Relaxed structures from a DFT study of the coincidence interface of Ir(111) with two sheets of graphene

They can include metastable forms and reference structures, such as a clean host or a free molecule. Learned potentials proposed many of the starting structures, and made any amorphous part.

A slab (C64Ir51), relaxed in r2SCAN+rVV10 with the first 32 atoms held:
115
Lattice="9.4881 2.3477 0 -6.7772 7.0431 0 0 0 24.3997" pbc="T T F"
C -0.365 1.344 18.413
C 2.007 1.931 18.413
C 0.652 2.322 18.413
C 4.379 2.518 18.413
C 3.024 2.909 18.413
C -2.059 3.105 18.413
C 6.751 3.105 18.413
C 5.396 3.496 18.413
C 0.313 3.691 18.413
C -1.043 4.083 18.413
C 7.768 4.083 18.413
C 2.685 4.278 18.413
C 1.329 4.67 18.413
C -3.754 4.865 18.413
C 5.057 4.865 18.413
C 3.701 5.257 18.413
C -1.381 5.452 18.413
C -2.737 5.844 18.413
C 6.073 5.844 18.413
C 0.991 6.039 18.413
C -0.365 6.43 18.413
C -5.448 6.626 18.413
C 3.363 6.626 18.413
C 2.007 7.017 18.413
C -3.076 7.213 18.413
C -4.431 7.604 18.413
C 4.379 7.604 18.413
C -0.704 7.8 18.413
C -2.059 8.191 18.413
C 1.668 8.387 18.413
C 0.313 8.778 18.413
C 2.685 9.365 18.413
Ir -0.365 1.344 5.134
Ir 2.344 1.342 5.131
Ir 5.059 1.344 5.132
Ir -1.718 3.69 5.131
Ir 0.993 3.692 5.128
Ir 3.689 3.688 5.148
Ir 6.41 3.693 5.128
Ir -5.787 6.037 5.128
Ir -3.077 6.041 5.132
Ir -0.366 6.037 5.132
Ir 5.067 6.03 5.148
Ir 2.349 6.052 5.148
Ir 0.99 8.389 5.131
Ir 0.983 0.562 7.313
Ir -0.362 2.902 7.313
Ir 2.342 2.905 7.303
Ir 5.063 2.906 7.308
Ir 7.772 2.915 7.313
Ir -4.432 5.263 7.308
Ir -1.716 5.254 7.306
Ir 0.986 5.253 7.308
Ir 3.701 5.257 7.324
Ir 6.418 5.255 7.303
Ir -3.08 7.601 7.306
Ir -0.365 7.609 7.306
Ir 2.345 7.61 7.303
Ir -1.695 2.12 9.534
Ir 0.972 2.107 9.534
Ir 3.701 2.128 9.476
Ir 6.436 2.14 9.501
Ir -0.364 4.447 9.501
Ir -3.077 4.473 9.476
Ir 2.346 4.47 9.481
Ir 5.06 4.476 9.481
Ir -4.455 6.835 9.501
Ir -1.72 6.822 9.484
Ir 0.992 6.822 9.476
Ir 3.698 6.824 9.481
Ir 2.339 9.195 9.534
Ir 2.38 1.337 11.64
Ir -1.731 3.724 11.64
Ir 1.012 3.713 11.641
Ir 6.383 3.7 11.641
Ir -5.779 6.01 11.641
Ir 0.968 8.361 11.64
Ir 5.044 1.36 11.667
Ir 3.714 3.674 11.664
Ir -3.084 6.02 11.667
Ir -0.344 6.042 11.667
Ir 2.325 6.038 11.664
Ir 5.066 6.058 11.664
C 0.99 0.953 15.066
C 3.362 1.54 15.077
C 5.735 2.126 15.076
C 0.651 2.322 15.067
C -0.704 2.712 15.066
C 8.108 2.713 15.066
C 3.023 2.909 15.074
C 1.667 3.3 15.07
C 5.396 3.495 15.074
C 4.04 3.887 15.068
C -1.043 4.082 15.073
C 7.768 4.082 15.067
C -2.398 4.473 15.077
C 6.413 4.473 15.07
C 1.328 4.67 15.074
C -0.027 5.06 15.076
C 3.701 5.257 15.069
C 2.346 5.648 15.068
C -2.737 5.844 15.076
C 6.074 5.843 15.074
C -4.093 6.235 15.076
C 4.718 6.235 15.068
C -0.365 6.43 15.076
C -1.72 6.822 15.079
C 2.007 7.018 15.074
C 0.653 7.409 15.077
C -4.432 7.605 15.073
C 4.38 7.605 15.074
C 3.024 7.996 15.07
C -2.059 8.191 15.076
C 0.314 8.778 15.073
C 2.685 9.366 15.067

A slab (C64Ir52), relaxed in r2SCAN+rVV10 with the first 32 atoms held:
116
Lattice="9.4881 2.3477 0 -6.7772 7.0431 0 0 0 24.3997" pbc="T T F"
C 1.016 0.967 18.413
C 3.388 1.554 18.413
C 5.76 2.141 18.413
C 0.677 2.336 18.413
C -0.678 2.728 18.413
C 8.132 2.728 18.413
C 3.049 2.923 18.413
C 1.694 3.314 18.413
C 5.421 3.51 18.413
C 4.066 3.901 18.413
C -1.017 4.097 18.413
C 7.793 4.097 18.413
C -2.373 4.488 18.413
C 6.438 4.488 18.413
C 1.355 4.684 18.413
C -0.001 5.075 18.413
C 3.727 5.271 18.413
C 2.371 5.662 18.413
C -2.711 5.858 18.413
C 6.099 5.858 18.413
C -4.067 6.249 18.413
C 4.743 6.249 18.413
C -0.339 6.445 18.413
C -1.695 6.836 18.413
C 2.033 7.032 18.413
C 0.677 7.423 18.413
C -4.406 7.619 18.413
C 4.405 7.619 18.413
C 3.049 8.01 18.413
C -2.034 8.206 18.413
C 0.338 8.792 18.413
C 2.71 9.379 18.413
Ir 1.355 0.771 5.044
Ir -2.711 3.119 5.044
Ir -0.001 3.119 5.045
Ir 2.71 3.119 5.044
Ir 5.421 3.119 5.044
Ir 8.132 3.119 5.044
Ir -4.067 5.466 5.045
Ir -1.356 5.467 5.045
Ir 1.355 5.467 5.044
Ir 4.066 5.467 5.044
Ir -2.711 7.814 5.044
Ir -0.001 7.814 5.045
Ir 2.71 7.814 5.044
Ir -1.356 2.336 7.218
Ir 1.355 2.337 7.218
Ir 4.066 2.336 7.218
Ir 6.776 2.336 7.218
Ir -2.711 4.684 7.219
Ir -0.001 4.684 7.219
Ir 2.71 4.684 7.218
Ir 5.421 4.684 7.218
Ir -4.067 7.032 7.218
Ir -1.356 7.032 7.219
Ir 1.355 7.031 7.218
Ir 4.066 7.031 7.218
Ir 2.71 9.379 7.218
Ir 0 1.554 9.402
Ir 2.711 1.554 9.402
Ir 5.421 1.554 9.403
Ir -1.356 3.901 9.404
Ir 1.356 3.902 9.403
Ir 4.066 3.901 9.402
Ir 6.776 3.902 9.402
Ir -5.422 6.249 9.402
Ir -2.712 6.249 9.404
Ir -0.001 6.249 9.404
Ir 2.71 6.248 9.402
Ir 5.421 6.248 9.403
Ir 1.354 8.597 9.402
Ir 1.356 0.769 11.576
Ir -2.71 3.12 11.58
Ir 0.002 3.119 11.579
Ir 2.712 3.117 11.58
Ir 5.422 3.121 11.58
Ir 8.134 3.121 11.576
Ir -4.069 5.464 11.579
Ir -1.356 5.467 11.581
Ir 1.354 5.467 11.58
Ir 4.064 5.466 11.58
Ir -2.711 7.813 11.58
Ir -0.002 7.817 11.579
Ir 2.708 7.814 11.576
C -1.356 5.467 15.048
C -0.34 1.357 15.091
C 2.031 1.945 15.072
C 0.676 2.335 15.078
C 4.405 2.532 15.053
C 3.049 2.923 15.053
C -2.034 3.118 15.061
C 6.777 3.118 15.072
C 5.422 3.51 15.053
C 0.338 3.705 15.061
C -1.017 4.096 15.058
C 7.793 4.096 15.078
C 2.71 4.293 15.053
C 1.355 4.684 15.056
C -3.728 4.88 15.061
C 5.083 4.88 15.053
C 3.727 5.271 15.053
C -2.712 5.858 15.058
C 6.099 5.858 15.056
C 1.017 6.054 15.061
C -0.339 6.445 15.058
C -5.423 6.641 15.091
C 3.388 6.641 15.072
C 2.033 7.032 15.078
C -3.051 7.228 15.061
C -4.407 7.619 15.078
C 4.404 7.62 15.078
C -0.678 7.814 15.061
C -2.034 8.206 15.056
C 1.694 8.401 15.091
C 0.339 8.792 15.078
C 2.71 9.379 15.1

A slab (C64Ir52), relaxed in r2SCAN+rVV10 with the first 32 atoms held:
116
Lattice="9.4881 2.3477 0 -6.7772 7.0431 0 0 0 24.3997" pbc="T T F"
C 2.348 0.589 18.413
C 0.992 0.98 18.413
C 4.72 1.176 18.413
C 3.364 1.567 18.413
C 7.092 1.763 18.413
C 5.737 2.154 18.413
C 0.654 2.35 18.413
C 9.464 2.35 18.413
C -0.702 2.741 18.413
C 8.109 2.741 18.413
C 3.026 2.937 18.413
C 1.67 3.328 18.413
C 5.398 3.524 18.413
C 4.042 3.915 18.413
C -1.041 4.111 18.413
C 7.77 4.111 18.413
C -2.396 4.502 18.413
C 6.414 4.502 18.413
C 1.331 4.697 18.413
C -0.024 5.089 18.413
C 3.703 5.284 18.413
C 2.348 5.676 18.413
C -2.735 5.871 18.413
C 6.075 5.871 18.413
C -4.09 6.263 18.413
C 4.72 6.263 18.413
C -0.363 6.458 18.413
C -1.718 6.85 18.413
C 2.009 7.045 18.413
C 0.654 7.436 18.413
C 4.381 7.632 18.413
C 3.026 8.023 18.413
Ir -1.041 2.154 5.027
Ir 1.67 2.154 5.028
Ir 4.381 2.154 5.028
Ir 7.092 2.154 5.027
Ir -2.396 4.502 5.028
Ir 0.315 4.502 5.028
Ir 3.026 4.502 5.028
Ir 5.736 4.502 5.028
Ir -6.462 6.85 5.027
Ir -3.752 6.85 5.028
Ir -1.041 6.85 5.027
Ir 1.67 6.85 5.027
Ir 4.381 6.85 5.027
Ir 0.315 1.371 7.201
Ir 3.026 1.372 7.202
Ir -1.041 3.719 7.202
Ir 1.67 3.719 7.202
Ir 4.381 3.719 7.202
Ir 7.092 3.719 7.201
Ir -5.107 6.067 7.201
Ir -2.396 6.067 7.202
Ir 0.315 6.067 7.201
Ir 3.025 6.067 7.201
Ir 5.736 6.067 7.202
Ir -1.041 8.415 7.201
Ir 1.67 8.415 7.201
Ir 1.67 0.589 9.386
Ir -2.396 2.936 9.385
Ir 0.315 2.936 9.386
Ir 3.026 2.937 9.387
Ir 5.737 2.937 9.386
Ir 8.447 2.936 9.386
Ir -3.752 5.285 9.385
Ir -1.04 5.285 9.385
Ir 1.67 5.285 9.386
Ir 4.38 5.285 9.386
Ir -2.396 7.632 9.386
Ir 0.315 7.632 9.386
Ir 3.025 7.632 9.386
Ir -1.044 2.153 11.562
Ir 1.67 2.153 11.564
Ir 4.382 2.155 11.564
Ir 7.091 2.154 11.564
Ir -2.396 4.502 11.559
Ir 0.314 4.499 11.562
Ir 3.025 4.503 11.564
Ir 5.734 4.504 11.562
Ir -1.038 6.848 11.562
Ir 1.671 6.849 11.564
Ir -6.463 6.851 11.564
Ir -3.749 6.851 11.562
Ir 4.381 6.853 11.562
C 7.092 1.763 15.041
C 2.009 1.959 15.043
C 9.464 2.35 15.041
C 4.381 2.545 15.043
C 3.026 2.937 15.044
C 2.687 4.306 15.043
C 2.009 7.045 15.041
C 1.67 8.415 15.041
C 2.348 0.588 15.053
C 4.719 1.175 15.053
C -0.363 1.372 15.052
C 0.653 2.351 15.053
C -2.057 3.133 15.081
C 6.753 3.133 15.052
C 5.398 3.524 15.053
C 0.314 3.72 15.062
C -1.041 4.111 15.082
C 7.77 4.112 15.062
C 1.331 4.698 15.053
C -3.751 4.892 15.081
C 5.06 4.893 15.062
C 3.704 5.284 15.053
C -1.38 5.48 15.081
C -2.735 5.871 15.082
C 6.076 5.871 15.082
C 0.992 6.067 15.052
C -0.364 6.458 15.062
C -5.445 6.653 15.052
C 3.365 6.653 15.052
C -3.074 7.24 15.062
C 4.382 7.631 15.062
C -0.703 7.827 15.052

A slab (C64Ir53), relaxed in r2SCAN+rVV10 with the first 32 atoms held:
117
Lattice="9.4881 2.3477 0 -6.7772 7.0431 0 0 0 24.3997" pbc="T T F"
C 0.994 0.969 18.413
C 3.367 1.556 18.413
C 5.739 2.143 18.413
C 0.656 2.339 18.413
C -0.7 2.73 18.413
C 8.111 2.73 18.413
C 3.028 2.926 18.413
C 1.672 3.317 18.413
C 5.4 3.513 18.413
C 4.044 3.904 18.413
C -1.039 4.1 18.413
C 7.772 4.1 18.413
C -2.394 4.491 18.413
C 6.416 4.491 18.413
C 1.333 4.687 18.413
C -0.022 5.078 18.413
C 3.705 5.273 18.413
C 2.35 5.665 18.413
C -2.733 5.86 18.413
C 6.077 5.86 18.413
C -4.088 6.252 18.413
C 4.722 6.252 18.413
C -0.361 6.447 18.413
C -1.716 6.839 18.413
C 2.011 7.034 18.413
C 0.656 7.426 18.413
C -4.427 7.621 18.413
C 4.383 7.621 18.413
C 3.028 8.012 18.413
C -2.055 8.208 18.413
C 0.317 8.795 18.413
C 2.689 9.382 18.413
Ir 1.333 0.773 4.796
Ir -2.738 3.117 4.794
Ir -0.02 3.122 4.797
Ir 2.689 3.125 4.797
Ir 5.397 3.12 4.797
Ir 8.111 3.121 4.796
Ir -4.089 5.467 4.797
Ir -1.378 5.469 4.8
Ir 1.34 5.467 4.794
Ir 4.047 5.467 4.797
Ir -2.735 7.823 4.794
Ir -0.024 7.818 4.797
Ir 2.689 7.817 4.796
Ir -1.373 2.341 6.963
Ir 1.334 2.338 6.972
Ir 4.045 2.333 6.974
Ir 6.755 2.34 6.972
Ir -2.73 4.688 6.968
Ir -0.025 4.688 6.968
Ir 2.684 4.689 6.974
Ir 5.404 4.69 6.974
Ir -4.089 7.029 6.963
Ir -1.377 7.031 6.968
Ir 1.329 7.037 6.963
Ir 4.044 7.034 6.972
Ir 2.689 9.382 6.973
Ir 4.044 3.904 9.144
Ir -0.021 1.556 9.156
Ir 2.694 1.559 9.158
Ir 5.394 1.563 9.16
Ir -1.38 3.901 9.156
Ir 1.342 3.906 9.16
Ir 6.75 3.907 9.158
Ir 2.688 6.246 9.158
Ir 5.397 6.243 9.16
Ir -5.445 6.251 9.156
Ir -2.735 6.256 9.156
Ir -0.018 6.251 9.156
Ir 1.333 8.601 9.156
Ir 1.332 0.774 11.333
Ir -2.706 3.138 11.329
Ir -0.018 3.12 11.337
Ir 8.11 3.12 11.333
Ir -4.091 5.466 11.337
Ir -1.378 5.469 11.339
Ir 1.306 5.484 11.329
Ir -2.732 7.785 11.329
Ir -0.023 7.821 11.337
Ir 2.69 7.817 11.333
Ir 2.647 3.091 11.367
Ir 5.447 3.1 11.367
Ir 4.039 5.52 11.367
Ir 4.044 3.904 13.323
C -0.36 1.36 15.046
C -2.053 3.124 15.05
C -1.039 4.1 15.031
C -1.378 5.469 15.025
C -2.732 5.86 15.031
C 0.991 6.057 15.05
C -0.361 6.447 15.031
C -5.445 6.643 15.046
C -3.071 7.227 15.05
C 1.673 8.405 15.046
C 2.689 9.382 15.047
C 1.999 1.935 15.082
C 0.654 2.336 15.059
C 4.386 2.519 15.147
C 3.019 2.916 15.134
C 6.772 3.117 15.082
C 5.412 3.51 15.134
C 0.313 3.709 15.051
C 7.775 4.098 15.057
C 2.674 4.3 15.147
C 1.317 4.692 15.079
C -3.747 4.885 15.051
C 5.073 4.893 15.147
C 3.701 5.285 15.134
C 6.09 5.872 15.079
C 3.362 6.66 15.082
C 2.011 7.037 15.057
C -4.43 7.619 15.057
C 4.381 7.624 15.059
C -0.699 7.814 15.051
C -2.052 8.191 15.079
C 0.32 8.795 15.059

A slab (C64Ir54), relaxed in r2SCAN+rVV10 with the first 32 atoms held:
118
Lattice="9.4881 2.3477 0 -6.7772 7.0431 0 0 0 24.3997" pbc="T T F"
C -0.027 0.077 18.413
C 2.345 0.664 18.413
C 0.989 1.055 18.413
C 4.717 1.251 18.413
C 3.361 1.642 18.413
C -1.721 1.838 18.413
C 7.089 1.838 18.413
C 5.734 2.229 18.413
C 0.651 2.425 18.413
C -0.705 2.816 18.413
C 8.106 2.816 18.413
C 3.023 3.012 18.413
C 1.667 3.403 18.413
C -3.416 3.599 18.413
C 5.395 3.599 18.413
C 4.039 3.99 18.413
C -1.044 4.186 18.413
C -2.399 4.577 18.413
C 6.411 4.577 18.413
C 1.328 4.773 18.413
C -0.027 5.164 18.413
C -5.11 5.359 18.413
C 3.7 5.359 18.413
C 2.345 5.751 18.413
C -2.738 5.946 18.413
C -4.093 6.338 18.413
C 4.717 6.338 18.413
C -0.366 6.533 18.413
C -1.721 6.925 18.413
C 2.006 7.12 18.413
C 0.651 7.512 18.413
C 3.023 8.098 18.413
Ir -0.202 0.713 4.505
Ir 2.521 0.709 4.504
Ir -1.555 3.065 4.509
Ir 1.161 3.057 4.508
Ir 3.87 3.059 4.506
Ir 6.579 3.061 4.503
Ir -2.904 5.407 4.51
Ir -0.203 5.401 4.511
Ir 2.519 5.405 4.504
Ir 5.227 5.405 4.508
Ir 1.156 7.747 4.508
Ir -1.549 7.753 4.51
Ir 3.881 7.752 4.504
Ir -0.196 2.273 6.68
Ir 2.511 2.279 6.673
Ir 5.225 2.273 6.678
Ir 7.936 2.274 6.672
Ir -4.263 4.623 6.685
Ir -1.544 4.62 6.692
Ir 1.166 4.627 6.676
Ir 3.872 4.622 6.684
Ir 6.581 4.613 6.685
Ir -5.628 6.977 6.667
Ir -2.91 6.972 6.686
Ir -0.192 6.976 6.689
Ir 2.516 6.975 6.66
Ir 1.162 1.495 8.856
Ir 3.865 1.493 8.866
Ir -2.906 3.838 8.863
Ir -0.202 3.847 8.886
Ir 2.52 3.841 8.863
Ir 5.227 3.848 8.882
Ir 7.926 3.845 8.871
Ir -4.268 6.192 8.855
Ir -1.552 6.188 8.86
Ir 1.153 6.191 8.868
Ir 3.871 6.19 8.859
Ir -0.208 8.537 8.883
Ir 2.509 8.532 8.857
Ir -0.189 0.695 11.047
Ir 2.492 0.72 11.036
Ir 1.17 3.052 11.042
Ir -2.97 5.445 11.038
Ir 2.53 5.405 11.042
Ir 1.174 7.763 11.047
Ir 3.852 7.764 11.035
Ir -1.458 2.986 11.082
Ir 3.875 3.046 11.052
Ir 6.581 3.04 11.055
Ir -0.102 5.383 11.085
Ir 5.174 5.376 11.099
Ir -1.558 7.78 11.102
Ir -2.815 3.81 12.989
Ir -1.508 6.05 13.035
C -0.068 0.179 15.027
C -0.405 1.547 15.041
C 1.971 7.224 15.037
C 1.629 8.595 15.031
C 2.3 0.773 15.083
C -1.756 1.925 15.064
C 7.051 1.948 15.076
C 1.964 2.141 15.065
C 0.612 2.529 15.054
C 4.336 2.728 15.127
C 2.979 3.118 15.093
C -2.089 3.305 15.062
C 6.71 3.31 15.095
C -3.468 3.699 15.089
C 5.351 3.701 15.128
C 0.283 3.897 15.091
C -1.064 4.284 15.119
C 2.643 4.484 15.081
C 1.294 4.879 15.082
C -3.808 5.083 15.121
C 5.001 5.06 15.118
C -5.157 5.468 15.078
C 3.656 5.462 15.092
C -1.416 5.664 15.142
C 0.963 6.247 15.062
C -0.393 6.653 15.074
C -5.49 6.836 15.052
C 3.321 6.832 15.06
C -3.123 7.434 15.148
C -0.745 8.026 15.117
C 4.677 1.37 15.157
C -2.791 6.068 15.167

A slab (C64Ir52), relaxed in r2SCAN+rVV10 with the first 32 atoms held:
116
Lattice="9.4881 2.3477 0 -6.7772 7.0431 0 0 0 24.3997" pbc="T T F"
C 0.024 0.044 18.413
C 2.396 0.63 18.413
C 1.041 1.022 18.413
C 4.768 1.217 18.413
C 3.413 1.609 18.413
C -1.67 1.804 18.413
C 7.14 1.804 18.413
C 5.785 2.196 18.413
C 0.702 2.391 18.413
C -0.653 2.783 18.413
C 8.157 2.783 18.413
C 3.074 2.978 18.413
C 1.719 3.369 18.413
C -3.364 3.565 18.413
C 5.446 3.565 18.413
C 4.091 3.956 18.413
C -0.992 4.152 18.413
C -2.348 4.543 18.413
C 6.463 4.543 18.413
C 1.38 4.739 18.413
C 0.024 5.13 18.413
C -5.059 5.326 18.413
C 3.752 5.326 18.413
C 2.396 5.717 18.413
C -2.687 5.913 18.413
C -4.042 6.304 18.413
C 4.768 6.304 18.413
C -0.315 6.5 18.413
C -1.67 6.891 18.413
C 2.057 7.087 18.413
C 0.702 7.478 18.413
C 3.074 8.065 18.413
Ir 1.041 1.022 5.021
Ir 3.752 1.022 5.021
Ir -3.025 3.37 5.021
Ir -0.314 3.37 5.021
Ir 2.396 3.369 5.021
Ir 5.107 3.369 5.021
Ir 7.818 3.37 5.021
Ir -4.381 5.717 5.021
Ir -1.67 5.717 5.022
Ir 1.041 5.717 5.022
Ir 3.752 5.717 5.021
Ir -0.315 8.065 5.022
Ir 2.396 8.065 5.021
Ir -1.67 2.587 7.195
Ir 1.041 2.587 7.195
Ir 3.752 2.587 7.195
Ir 6.462 2.587 7.195
Ir 9.173 2.587 7.195
Ir -3.025 4.934 7.195
Ir -0.315 4.935 7.196
Ir 2.396 4.935 7.195
Ir 5.107 4.935 7.194
Ir -4.381 7.282 7.195
Ir -1.67 7.282 7.196
Ir 1.041 7.282 7.196
Ir 3.752 7.282 7.195
Ir -0.315 1.805 9.378
Ir 2.397 1.804 9.378
Ir 5.107 1.805 9.38
Ir -1.67 4.152 9.38
Ir 1.041 4.152 9.38
Ir 3.752 4.152 9.379
Ir 6.462 4.152 9.379
Ir -5.736 6.499 9.378
Ir -3.025 6.499 9.38
Ir -0.315 6.5 9.381
Ir 2.397 6.499 9.38
Ir 5.107 6.499 9.379
Ir 1.04 8.848 9.38
Ir 1.041 1.022 11.552
Ir 3.751 1.019 11.555
Ir -3.026 3.37 11.558
Ir -0.312 3.371 11.555
Ir 2.399 3.367 11.555
Ir 5.108 3.369 11.558
Ir 7.819 3.373 11.555
Ir -4.384 5.716 11.555
Ir -1.67 5.716 11.558
Ir 1.042 5.718 11.558
Ir 3.751 5.717 11.558
Ir -0.315 8.066 11.558
Ir 2.394 8.067 11.555
C 4.768 1.218 15.045
C 7.141 1.804 15.045
C 4.429 2.587 15.043
C -2.008 3.173 15.043
C 6.802 3.173 15.043
C -3.364 3.565 15.033
C 5.446 3.565 15.033
C -0.993 4.151 15.045
C 2.734 4.347 15.043
C 1.379 4.738 15.045
C -3.703 4.936 15.043
C 5.107 4.935 15.033
C 3.752 5.326 15.033
C -1.331 5.522 15.034
C -2.687 5.914 15.045
C 1.041 6.108 15.034
C -0.315 6.5 15.035
C 3.413 6.696 15.043
C 2.058 7.087 15.045
C -0.653 7.869 15.034
C 0.025 0.044 15.074
C 2.396 0.631 15.074
C -0.314 1.412 15.074
C -1.669 1.804 15.054
C 2.057 2 15.074
C 0.702 2.39 15.074
C 3.073 2.978 15.054
C 0.363 3.76 15.054
C -5.058 5.327 15.054
C -5.397 6.696 15.074
C -3.026 7.283 15.054
C 1.72 8.456 15.054

A slab (C64Ir52), relaxed in r2SCAN+rVV10 with the first 32 atoms held:
116
Lattice="9.4881 2.3477 0 -6.7772 7.0431 0 0 0 24.3997" pbc="T T F"
C 1.016 0.967 18.413
C 3.388 1.554 18.413
C 5.76 2.141 18.413
C 0.677 2.336 18.413
C -0.678 2.728 18.413
C 8.132 2.728 18.413
C 3.049 2.923 18.413
C 1.694 3.314 18.413
C 5.421 3.51 18.413
C 4.066 3.901 18.413
C -1.017 4.097 18.413
C 7.793 4.097 18.413
C -2.373 4.488 18.413
C 6.438 4.488 18.413
C 1.355 4.684 18.413
C -0.001 5.075 18.413
C 3.727 5.271 18.413
C 2.371 5.662 18.413
C -2.711 5.858 18.413
C 6.099 5.858 18.413
C -4.067 6.249 18.413
C 4.743 6.249 18.413
C -0.339 6.445 18.413
C -1.695 6.836 18.413
C 2.033 7.032 18.413
C 0.677 7.423 18.413
C -4.406 7.619 18.413
C 4.405 7.619 18.413
C 3.049 8.01 18.413
C -2.034 8.206 18.413
C 0.338 8.792 18.413
C 2.71 9.379 18.413
Ir 1.319 0.884 5.057
Ir -2.747 3.232 5.057
Ir -0.037 3.232 5.057
Ir 2.674 3.232 5.056
Ir 5.385 3.232 5.056
Ir 8.096 3.232 5.057
Ir -4.103 5.579 5.057
Ir -1.392 5.579 5.057
Ir 1.319 5.579 5.057
Ir 4.03 5.579 5.056
Ir -2.747 7.927 5.057
Ir -0.037 7.927 5.057
Ir 2.674 7.927 5.057
Ir -0.037 0.101 7.23
Ir -1.392 2.449 7.231
Ir 1.319 2.449 7.23
Ir 4.03 2.449 7.23
Ir 6.74 2.449 7.23
Ir -2.747 4.797 7.231
Ir -0.037 4.797 7.231
Ir 2.674 4.797 7.23
Ir 5.385 4.797 7.23
Ir -4.103 7.145 7.231
Ir -1.392 7.144 7.231
Ir 1.319 7.144 7.231
Ir 4.03 7.144 7.23
Ir -0.036 1.667 9.414
Ir 2.675 1.667 9.414
Ir 5.385 1.667 9.415
Ir -1.392 4.014 9.416
Ir 1.32 4.015 9.415
Ir 4.03 4.014 9.414
Ir 6.74 4.015 9.414
Ir -5.458 6.362 9.414
Ir -2.747 6.362 9.415
Ir -0.037 6.362 9.416
Ir 2.675 6.362 9.414
Ir 5.385 6.361 9.415
Ir 1.318 8.71 9.414
Ir 1.32 0.882 11.588
Ir -2.747 3.232 11.592
Ir -0.033 3.232 11.591
Ir 2.676 3.23 11.592
Ir 5.386 3.233 11.592
Ir 8.098 3.235 11.589
Ir -4.105 5.577 11.59
Ir -1.392 5.579 11.593
Ir 1.318 5.581 11.592
Ir 4.028 5.579 11.592
Ir -2.747 7.925 11.592
Ir -0.037 7.93 11.591
Ir 2.672 7.928 11.588
C 0.004 0.015 15.105
C 2.375 0.602 15.089
C 4.747 1.189 15.064
C -0.335 1.383 15.096
C -1.691 1.774 15.081
C 7.121 1.775 15.08
C 2.036 1.971 15.083
C 0.681 2.362 15.086
C 4.408 2.558 15.062
C 3.053 2.949 15.064
C -2.03 3.144 15.067
C 6.781 3.144 15.075
C -3.385 3.536 15.063
C 5.425 3.536 15.059
C 0.342 3.731 15.068
C -1.013 4.123 15.065
C 2.714 4.319 15.062
C 1.359 4.71 15.064
C -3.724 4.907 15.071
C 5.087 4.906 15.061
C -5.079 5.298 15.087
C 3.731 5.298 15.062
C -1.352 5.493 15.056
C -2.708 5.885 15.068
C 1.021 6.08 15.065
C -0.335 6.471 15.064
C -5.419 6.667 15.1
C 3.393 6.668 15.08
C 2.038 7.058 15.083
C -3.047 7.254 15.072
C -0.674 7.84 15.065
C 1.699 8.427 15.094

A slab (C64Ir52), relaxed in r2SCAN+rVV10 with the first 32 atoms held:
116
Lattice="9.4881 2.3477 0 -6.7772 7.0431 0 0 0 24.3997" pbc="T T F"
C 2.348 0.589 18.413
C 0.992 0.98 18.413
C 4.72 1.176 18.413
C 3.364 1.567 18.413
C 7.092 1.763 18.413
C 5.737 2.154 18.413
C 0.654 2.35 18.413
C 9.464 2.35 18.413
C -0.702 2.741 18.413
C 8.109 2.741 18.413
C 3.026 2.937 18.413
C 1.67 3.328 18.413
C 5.398 3.524 18.413
C 4.042 3.915 18.413
C -1.041 4.111 18.413
C 7.77 4.111 18.413
C -2.396 4.502 18.413
C 6.414 4.502 18.413
C 1.331 4.697 18.413
C -0.024 5.089 18.413
C 3.703 5.284 18.413
C 2.348 5.676 18.413
C -2.735 5.871 18.413
C 6.075 5.871 18.413
C -4.09 6.263 18.413
C 4.72 6.263 18.413
C -0.363 6.458 18.413
C -1.718 6.85 18.413
C 2.009 7.045 18.413
C 0.654 7.436 18.413
C 4.381 7.632 18.413
C 3.026 8.023 18.413
Ir -0.714 2.218 5.02
Ir 1.997 2.218 5.021
Ir 4.708 2.219 5.02
Ir 7.419 2.219 5.02
Ir -2.069 4.566 5.02
Ir 0.642 4.566 5.02
Ir 3.352 4.566 5.02
Ir 6.063 4.566 5.02
Ir -6.136 6.914 5.02
Ir -3.425 6.914 5.02
Ir -0.714 6.914 5.02
Ir 1.997 6.914 5.02
Ir 4.708 6.914 5.02
Ir 0.642 1.436 7.194
Ir 3.353 1.436 7.195
Ir -3.425 3.784 7.194
Ir -0.713 3.784 7.194
Ir 1.997 3.784 7.194
Ir 4.708 3.784 7.194
Ir 7.419 3.784 7.194
Ir -4.78 6.131 7.194
Ir -2.069 6.132 7.194
Ir 0.642 6.132 7.193
Ir 3.352 6.131 7.194
Ir -0.714 8.479 7.194
Ir 1.997 8.479 7.194
Ir 1.998 0.653 9.38
Ir -2.069 3.001 9.377
Ir 0.642 3.001 9.379
Ir 3.353 3.001 9.38
Ir 6.064 3.001 9.378
Ir 8.775 3 9.378
Ir -3.424 5.349 9.378
Ir -0.713 5.349 9.378
Ir 1.997 5.35 9.379
Ir 4.708 5.349 9.378
Ir -2.068 7.697 9.379
Ir 0.643 7.696 9.378
Ir 3.352 7.697 9.378
Ir -0.715 2.216 11.553
Ir 1.997 2.217 11.557
Ir 4.708 2.22 11.556
Ir 7.417 2.218 11.555
Ir -2.066 4.566 11.552
Ir 0.643 4.564 11.555
Ir 3.353 4.569 11.556
Ir 6.063 4.568 11.553
Ir -6.135 6.914 11.556
Ir -3.421 6.914 11.556
Ir -0.711 6.913 11.556
Ir 1.998 6.915 11.557
Ir 4.71 6.917 11.554
C 2.356 0.583 15.047
C 4.728 1.17 15.047
C 7.101 1.758 15.048
C 2.017 1.953 15.042
C 9.472 2.345 15.048
C 4.39 2.54 15.047
C 3.034 2.931 15.046
C 2.695 4.301 15.047
C 1.339 4.692 15.049
C 1 6.061 15.046
C -0.355 6.452 15.05
C -5.438 6.648 15.047
C 2.017 7.04 15.039
C -3.066 7.235 15.048
C -0.694 7.822 15.046
C 1.679 8.41 15.045
C -0.355 1.367 15.062
C 0.661 2.345 15.058
C -2.049 3.127 15.088
C 6.762 3.128 15.066
C 5.407 3.518 15.066
C 0.322 3.714 15.063
C -1.033 4.105 15.079
C 7.778 4.106 15.077
C -3.743 4.887 15.074
C 5.068 4.887 15.073
C 3.713 5.279 15.056
C -1.372 5.474 15.068
C -2.727 5.865 15.067
C 6.084 5.865 15.086
C 3.373 6.648 15.051
C 4.39 7.626 15.056
